Relaxed structures from a DFT study of Y on In's site in In3AlAs4 (P-43m)

They can include metastable forms and reference structures, such as a clean host or a free molecule. Learned potentials proposed many of the starting structures, and made any amorphous part.

A periodic cell (Al6As24In17Y), relaxed in r2SCAN+rVV10:
48
Lattice="-5.9727 -5.9727 5.9727 -5.9727 5.9727 5.9727 -5.9727 0 -11.9455" pbc="T T T"
As -7.44 1.331 -7.323
In -8.951 -3.005 -5.986
In -8.97 2.969 -5.956
Al -5.988 -0.051 -5.92
As -10.488 -4.63 -4.612
As -7.419 -1.469 -4.5
As -10.524 1.427 -4.533
As -4.543 1.416 -4.535
Y -11.951 -2.964 -2.974
In -8.937 0.026 -2.974
In -2.985 -0.01 -2.988
In -11.944 2.994 -2.985
In -5.977 -2.981 -2.934
As -4.537 -1.421 -1.413
As -13.364 1.429 -1.436
As -7.378 1.447 -1.424
As -10.519 4.537 -1.415
As -10.462 -1.332 -1.327
In -8.947 -2.982 0.034
Al -5.962 0.007 0.007
In -8.96 2.978 -0.001
Al -11.933 0.054 0.052
As -13.362 -1.438 1.423
As -7.387 -1.42 1.444
As -4.515 1.425 1.422
As -7.406 4.55 1.412
As -10.513 1.471 1.477
In -5.961 2.995 2.933
In -11.934 -2.983 2.978
In -5.975 -2.988 2.992
In -14.926 -0.033 2.982
In -8.954 0.005 2.986
In -2.991 -0.037 2.989
As -7.398 -4.558 4.533
As -10.525 -1.415 4.529
As -13.397 1.424 4.55
As -7.397 1.473 4.495
As -4.522 4.51 4.502
As -4.553 -1.44 4.55
In -8.966 -2.983 5.934
Al -5.98 0.053 5.92
Al -5.957 5.925 5.924
Al -11.955 0.006 5.968
In -8.954 2.979 5.969
As -7.445 -1.34 7.298
As -10.53 1.443 7.393
As -7.396 4.534 7.388
In -8.969 0.022 8.943

A periodic cell (Al6As24In17Y, charge +2), relaxed in r2SCAN+rVV10:
48
Lattice="-5.9727 -5.9727 5.9727 -5.9727 5.9727 5.9727 -5.9727 0 -11.9455" pbc="T T T"
Al -6.159 0.039 -11.717
As -7.154 1.034 -7.684
In -8.616 -2.797 -6.222
Al -5.758 -0.126 -5.986
In -8.99 2.974 -6.001
As -10.442 1.367 -4.601
As -4.5 1.464 -4.584
As -7.293 -1.402 -4.52
As -11.388 -4.489 -3.747
In -3.001 -0.014 -3.014
In -8.85 0.057 -2.994
In -11.871 2.941 -3.024
In -5.917 -2.971 -2.924
Y -12.592 -2.248 -2.326
As -13.309 1.306 -1.51
As -7.26 1.434 -1.471
As -4.503 -1.409 -1.404
As -16.497 -1.287 -1.351
As -10.377 4.386 -1.438
As -10.296 -1.279 -1.312
In -8.846 -3.019 -0.012
Al -5.91 0.011 0.03
In -8.805 2.897 0.01
Al -11.776 0.106 0.076
As -13.378 -1.354 1.334
As -7.343 -1.44 1.425
As -7.387 4.569 1.412
As -10.425 1.516 1.504
As -4.532 1.473 1.489
In -11.935 -2.928 2.907
In -3.103 -0.201 2.899
In -15.121 0.076 2.938
In -6.018 -3.054 2.976
In -8.914 -0.039 2.955
In -5.952 3.101 3.018
As -13.392 1.39 4.436
As -7.344 1.431 4.443
As -10.507 -1.429 4.485
As -7.42 -4.589 4.55
As -4.612 -1.551 4.603
In -9.001 -3.021 5.909
Al -11.981 -0.039 5.888
Al -5.99 0.047 5.922
In -8.969 2.872 5.858
As -7.49 -1.339 7.232
As -10.62 1.461 7.289
As -7.481 4.345 7.388
In -9.091 0.065 8.807

A periodic cell (Al6As24In17Y, charge -2), relaxed in r2SCAN+rVV10:
48
Lattice="-5.9727 -5.9727 5.9727 -5.9727 5.9727 5.9727 -5.9727 0 -11.9455" pbc="T T T"
As -7.327 1.339 -7.128
In -9.033 -2.908 -6.083
In -8.891 2.991 -5.904
Al -6.002 -0.125 -5.783
As -10.44 -4.673 -4.705
As -10.55 1.498 -4.581
As -7.499 -1.525 -4.449
As -4.608 1.383 -4.417
Y -12.235 -3.164 -3.228
In -9.128 -0.041 -2.998
In -11.99 3.016 -2.992
In -2.996 0.022 -2.894
In -5.932 3.006 -2.822
As -7.538 1.389 -1.482
As -10.675 -1.499 -1.445
As -4.606 -1.455 -1.404
As -13.385 1.454 -1.416
As -10.557 4.531 -1.378
Al -6.22 -0.115 -0.051
In -9.116 -3.044 0.018
Al -11.958 -0.001 0.026
In -8.992 2.951 0.034
As -4.813 1.306 1.274
As -7.473 4.592 1.416
As -7.564 -1.516 1.455
As -13.324 -1.432 1.529
As -10.545 1.402 1.486
In -2.664 0.499 2.636
In -5.991 2.987 2.832
In -5.931 -2.861 3.017
In -14.954 -0.017 3.01
In -11.993 2.929 3.04
In -9.045 -0.07 3.085
As -4.34 -1.203 4.309
As -7.433 1.52 4.423
As -7.281 -4.564 4.509
As -13.433 1.408 4.6
As -10.388 -1.565 4.782
Al -5.862 0.158 5.732
Al -11.941 -0.033 5.967
In -8.978 2.962 5.978
In -8.651 -3.29 6.404
As -7.277 -1.104 7.216
As -7.354 4.549 7.299
As -10.582 1.468 7.406
In -8.909 0.073 8.862
As -10.367 -1.553 10.344
Al -11.813 -0.141 11.77

A periodic cell (Al12As48In35Y), relaxed in r2SCAN+rVV10:
96
Lattice="5.9727 11.9455 5.9727 5.9727 5.9727 -11.9455 -5.9727 11.9455 -5.9727" pbc="T T T"
In 0 14.932 -14.932
As 1.423 16.49 -13.369
As 4.531 19.348 -13.376
Al 0.002 11.942 -11.944
In -2.984 14.925 -11.94
In 2.986 14.933 -11.949
Al -0.014 17.876 -11.903
Al 5.963 17.918 -11.946
In 2.996 20.912 -11.923
As 4.507 10.588 -10.59
As 1.424 13.381 -10.523
As -1.431 16.456 -10.482
As 4.54 16.49 -10.516
As 1.424 19.341 -10.513
As 7.392 19.344 -10.519
As 4.553 22.468 -10.504
In 0.005 8.957 -8.959
Y 5.978 8.952 -8.956
In 2.979 11.965 -8.964
In 5.971 14.932 -8.958
In 2.986 17.919 -8.955
In 5.971 20.9 -8.956
In 2.986 23.896 -8.953
In 0.01 14.917 -8.945
As 1.44 10.513 -7.403
As -1.414 13.357 -7.409
As 4.547 13.376 -7.392
As 1.431 16.486 -7.398
As 7.401 16.489 -7.4
As 4.547 19.343 -7.396
As 1.427 22.462 -7.4
As 7.394 22.465 -7.412
As 4.549 25.319 -7.397
As 4.502 7.321 -7.321
As 7.44 10.597 -7.323
Al -0.002 5.976 -5.964
Al 0.01 11.94 -5.974
In -2.973 14.921 -5.999
In 2.99 14.934 -5.968
In 8.958 14.932 -5.969
Al -0.007 17.907 -5.977
Al 5.978 17.917 -5.968
In 2.987 20.903 -5.974
In 8.951 20.907 -5.995
In 2.977 8.952 -5.949
Al 5.987 11.986 -5.928
As -1.419 10.51 -4.56
As -4.503 13.293 -4.628
As 10.522 16.49 -4.55
As 1.429 19.331 -4.56
As 1.421 7.398 -4.527
As 4.547 10.524 -4.54
As 1.428 13.375 -4.543
As 7.4 13.41 -4.505
As -1.441 16.487 -4.545
As 4.546 16.494 -4.541
As 7.411 19.346 -4.542
As 4.55 22.458 -4.547
In 2.986 5.968 -2.983
In 0.003 8.974 -2.994
In 5.971 8.958 -2.985
In -2.975 11.922 -2.995
In 2.983 11.947 -2.984
In -0.007 14.931 -2.988
In 5.957 14.947 -2.959
In 2.984 17.919 -2.986
In 8.947 17.894 -2.98
In 0.001 20.889 -3.016
In 2.99 23.888 -2.994
As -1.434 7.43 -1.457
As 1.435 22.428 -1.468
As 1.422 4.546 -1.428
As 4.541 7.4 -1.427
As 1.423 10.523 -1.426
As 4.535 13.371 -1.42
As 1.424 16.488 -1.429
As 7.393 16.486 -1.408
As 4.548 19.344 -1.43
As -1.417 19.36 -1.428
Al -0.014 6.008 -0.038
In 2.98 8.96 -0.004
Al 5.971 11.942 0.001
In 2.98 14.931 0.004
Al 0 17.918 -0.002
In 2.986 20.899 -0.006
Al 0.015 23.845 -0.045
As 1.422 7.403 1.423
As 4.539 10.516 1.422
As 7.398 13.37 1.428
As 4.542 16.489 1.428
As 1.426 19.347 1.425
In 2.996 5.997 2.992
In 2.982 11.945 2.982
In 5.971 14.929 2.986
In 2.985 17.922 2.981
As 4.546 13.364 4.54

A periodic cell (Al6As24In17Y), relaxed in HSE06:
48
Lattice="-5.9727 -5.9727 5.9727 -5.9727 5.9727 5.9727 -5.9727 0 -11.9455" pbc="T T T"
As -7.432 1.34 -7.333
In -8.952 -3.007 -5.982
In -8.968 2.966 -5.962
Al -5.989 -0.047 -5.924
As -10.492 -4.621 -4.603
As -7.42 -1.468 -4.5
As -10.52 1.429 -4.53
As -4.541 1.42 -4.536
Y -11.949 -2.965 -2.975
In -8.943 0.02 -2.971
In -2.985 -0.009 -2.988
In -11.944 2.992 -2.985
In -5.979 -2.982 -2.935
As -4.534 -1.425 -1.414
As -13.368 1.43 -1.44
As -7.384 1.448 -1.427
As -10.519 4.54 -1.421
As -10.472 -1.342 -1.336
In -8.95 -2.98 0.029
Al -11.936 0.049 0.048
Al -5.963 0.007 0.004
In -8.963 2.981 -0.002
As -13.366 -1.443 1.423
As -7.391 -1.421 1.445
As -4.513 1.425 1.422
As -7.407 4.547 1.414
As -10.516 1.471 1.475
In -5.958 2.994 2.934
In -11.934 -2.983 2.979
In -5.975 -2.986 2.992
In -14.927 -0.029 2.979
In -8.955 0.007 2.986
In -2.989 -0.034 2.991
As -7.399 -4.554 4.533
As -10.521 -1.418 4.528
As -7.394 1.473 4.496
As -4.521 4.511 4.502
As -4.55 -1.444 4.551
As -13.399 1.425 4.55
In -8.963 -2.981 5.939
Al -5.979 0.05 5.926
Al -5.955 5.93 5.928
Al -11.953 0.006 5.969
In -8.95 2.98 5.971
As -7.437 -1.35 7.309
As -10.526 1.445 7.398
As -7.395 4.537 7.393
In -8.966 0.018 8.941

A periodic cell (Al6As24In17Y, charge +2), relaxed in HSE06:
48
Lattice="-5.9727 -5.9727 5.9727 -5.9727 5.9727 5.9727 -5.9727 0 -11.9455" pbc="T T T"
Al -6.144 0.034 -11.721
As -7.07 1.021 -7.758
In -8.61 -2.736 -6.262
Al -5.764 -0.131 -5.989
In -9.059 3.104 -5.917
As -10.439 1.373 -4.599
As -4.499 1.44 -4.569
As -7.307 -1.394 -4.514
As -11.339 -4.53 -3.749
In -2.979 -0.018 -2.996
In -8.865 0.05 -2.978
In -11.887 2.927 -3.026
Y -12.547 -2.295 -2.399
As -13.333 1.317 -1.497
As -7.281 1.429 -1.457
As -4.516 -1.419 -1.423
As -16.51 -1.281 -1.398
As -10.394 4.349 -1.416
As -10.312 -1.284 -1.293
In -8.867 -3.016 0.02
Al -5.917 -0.002 0.021
In -8.822 2.886 0.032
Al -11.801 0.102 0.079
As -7.351 -1.441 1.439
As -13.375 -1.343 1.388
As -7.388 4.559 1.416
As -10.44 1.492 1.514
As -4.521 1.462 1.459
In -11.932 -2.96 2.922
In -3.061 -0.171 2.871
In -6.004 -3.044 2.978
In -15.115 0.046 3.01
In -8.92 -0.044 2.972
In -11.905 2.989 3.033
In -5.943 3.068 2.986
As -7.36 1.451 4.435
As -10.52 -1.434 4.485
As -13.405 1.406 4.464
As -7.403 -4.577 4.561
As -4.594 -1.501 4.56
In -9 -3.011 5.901
Al -11.986 -0.035 5.896
Al -5.988 0.068 5.896
In -8.987 2.882 5.859
As -7.479 -1.33 7.205
As -10.611 1.456 7.303
As -7.474 4.337 7.368
In -9.064 0.063 8.802

A periodic cell (Al6As24In17Y, charge -2), relaxed in HSE06:
48
Lattice="-5.9727 -5.9727 5.9727 -5.9727 5.9727 5.9727 -5.9727 0 -11.9455" pbc="T T T"
As -7.338 1.334 -7.139
In -9.036 -2.908 -6.078
In -8.896 2.992 -5.917
Al -5.997 -0.113 -5.79
As -10.449 -4.659 -4.69
As -10.543 1.491 -4.578
As -7.492 -1.522 -4.452
As -4.602 1.395 -4.421
Y -12.239 -3.159 -3.216
In -9.122 -0.048 -2.994
In -11.984 3.01 -2.991
In -2.997 0.015 -2.904
As -10.681 -1.502 -1.45
As -7.532 1.397 -1.49
As -4.604 -1.451 -1.403
As -13.39 1.458 -1.418
As -10.553 4.535 -1.386
In -9.113 -3.031 0.014
Al -6.215 -0.104 -0.048
Al -11.955 0.002 0.021
In -8.992 2.955 0.026
As -4.802 1.314 1.278
As -7.466 4.59 1.411
As -7.557 -1.513 1.461
As -13.328 -1.437 1.514
As -10.542 1.409 1.486
In -2.659 0.492 2.629
In -5.992 2.986 2.842
In -5.931 -2.865 3.023
In -14.952 -0.017 3.001
In -11.993 2.931 3.044
In -11.904 -2.956 3.145
In -9.048 -0.073 3.086
As -4.343 -1.212 4.312
As -7.43 1.508 4.429
As -7.288 -4.571 4.503
As -13.44 1.41 4.599
As -10.383 -1.573 4.779
Al -5.866 0.139 5.748
Al -11.935 -0.033 5.956
In -8.98 2.959 5.973
In -8.637 -3.301 6.405
As -7.29 -1.12 7.226
As -7.358 4.537 7.306
As -10.582 1.468 7.41
In -8.913 0.068 8.867
As -10.382 -1.541 10.351
Al -11.822 -0.13 11.788

A periodic cell (Al6As24In17Y), relaxed in DD-RSH-CAM:
48
Lattice="-5.9727 -5.9727 5.9727 -5.9727 5.9727 5.9727 -5.9727 0 -11.9455" pbc="T T T"
In -8.961 -0.033 -8.954
As -10.525 -1.441 -7.391
As -7.424 1.343 -7.336
In -8.953 -3.007 -5.981
In -8.966 2.966 -5.964
Al -5.989 -0.046 -5.925
As -10.501 -4.618 -4.6
As -7.417 -1.466 -4.503
As -10.523 1.427 -4.533
As -4.544 1.417 -4.54
Y -11.949 -2.965 -2.974
In -8.944 0.018 -2.972
In -2.985 -0.009 -2.988
In -11.944 2.992 -2.985
In -5.979 -2.982 -2.934
As -4.536 -1.422 -1.41
As -13.365 1.427 -1.437
As -7.381 1.444 -1.425
As -10.522 4.543 -1.418
As -10.48 -1.344 -1.338
In -8.952 -2.98 0.027
Al -11.937 0.049 0.047
Al -5.963 0.007 0.005
In -8.963 2.98 -0.003
As -13.364 -1.441 1.42
As -7.389 -1.419 1.441
As -4.515 1.422 1.419
As -7.405 4.55 1.411
As -10.519 1.468 1.472
In -5.957 2.994 2.934
In -11.934 -2.983 2.978
In -5.975 -2.986 2.992
In -14.929 -0.028 2.979
In -8.955 0.007 2.986
As -7.397 -4.556 4.536
As -10.523 -1.416 4.531
As -7.391 1.47 4.499
As -4.524 4.514 4.505
As -13.397 1.421 4.552
In -8.961 -2.981 5.941
Al -5.978 0.049 5.927
Al -5.955 5.931 5.929
Al -11.953 0.006 5.969
In -8.95 2.979 5.972
As -7.428 -1.352 7.311
As -10.529 1.442 7.396
As -7.392 4.541 7.391
In -8.964 0.016 8.941

A periodic cell (Al6As24In17Y, charge +2), relaxed in DD-RSH-CAM:
48
Lattice="-5.9727 -5.9727 5.9727 -5.9727 5.9727 5.9727 -5.9727 0 -11.9455" pbc="T T T"
Al -6.139 0.045 -11.7
As -7.132 1.041 -7.712
In -8.612 -2.787 -6.233
Al -5.766 -0.125 -5.997
In -8.997 2.991 -5.999
As -10.442 1.37 -4.602
As -4.509 1.451 -4.584
As -7.294 -1.398 -4.519
As -11.374 -4.451 -3.757
In -2.991 -0.006 -3.009
In -8.854 0.054 -2.991
In -11.881 2.936 -3.021
Y -12.586 -2.252 -2.335
As -13.317 1.29 -1.506
As -7.258 1.433 -1.471
As -4.502 -1.41 -1.41
As -10.384 4.381 -1.438
As -16.493 -1.277 -1.349
As -10.302 -1.288 -1.312
In -8.854 -3.027 -0.007
Al -5.91 0.007 0.025
In -8.811 2.895 0.01
Al -11.781 0.095 0.076
As -13.392 -1.347 1.338
As -7.347 -1.437 1.423
As -7.384 4.566 1.413
As -10.434 1.506 1.503
As -4.533 1.463 1.484
In -11.938 -2.929 2.902
In -3.096 -0.197 2.902
In -15.137 0.076 2.939
In -6.019 -3.049 2.98
In -8.917 -0.04 2.962
In -11.896 2.997 3.047
In -5.935 3.101 3.014
As -13.402 1.382 4.436
As -7.34 1.44 4.439
As -10.513 -1.433 4.49
As -7.404 -4.591 4.569
As -4.615 -1.54 4.606
In -8.997 -3.022 5.917
Al -11.985 -0.038 5.888
Al -5.992 0.053 5.921
In -8.97 2.873 5.864
As -7.471 -1.349 7.234
As -10.624 1.457 7.295
As -7.476 4.351 7.385
In -9.086 0.053 8.801

A periodic cell (Al6As24In17Y, charge -2), relaxed in DD-RSH-CAM:
48
Lattice="-5.9727 -5.9727 5.9727 -5.9727 5.9727 5.9727 -5.9727 0 -11.9455" pbc="T T T"
As -7.327 1.337 -7.141
In -9.04 -2.906 -6.079
In -8.893 2.993 -5.917
Al -5.997 -0.116 -5.788
As -10.455 -4.658 -4.691
As -10.547 1.491 -4.581
As -7.491 -1.522 -4.453
As -4.607 1.392 -4.422
Y -12.233 -3.158 -3.219
In -9.129 -0.052 -2.995
In -11.986 3.011 -2.99
In -2.997 0.018 -2.9
As -10.695 -1.508 -1.454
As -7.532 1.392 -1.492
As -4.606 -1.448 -1.399
As -13.389 1.455 -1.413
As -10.556 4.538 -1.382
Al -6.22 -0.108 -0.05
In -9.118 -3.032 0.01
Al -11.955 0.001 0.02
In -8.991 2.954 0.026
As -4.804 1.308 1.272
As -7.465 4.595 1.409
As -7.559 -1.514 1.459
As -13.322 -1.434 1.515
As -10.544 1.404 1.484
In -2.662 0.493 2.634
In -5.989 2.987 2.839
In -5.93 -2.86 3.025
In -14.953 -0.016 3.002
In -11.992 2.929 3.045
In -11.901 -2.955 3.149
In -9.05 -0.075 3.088
As -4.338 -1.203 4.309
As -7.427 1.508 4.429
As -7.285 -4.569 4.507
As -13.438 1.407 4.603
As -10.379 -1.574 4.79
Al -5.861 0.141 5.742
Al -11.934 -0.034 5.956
In -8.981 2.958 5.976
In -8.64 -3.294 6.404
As -7.278 -1.119 7.224
As -7.358 4.543 7.304
As -10.588 1.465 7.41
In -8.911 0.068 8.865
As -10.38 -1.54 10.352
Al -11.822 -0.131 11.786
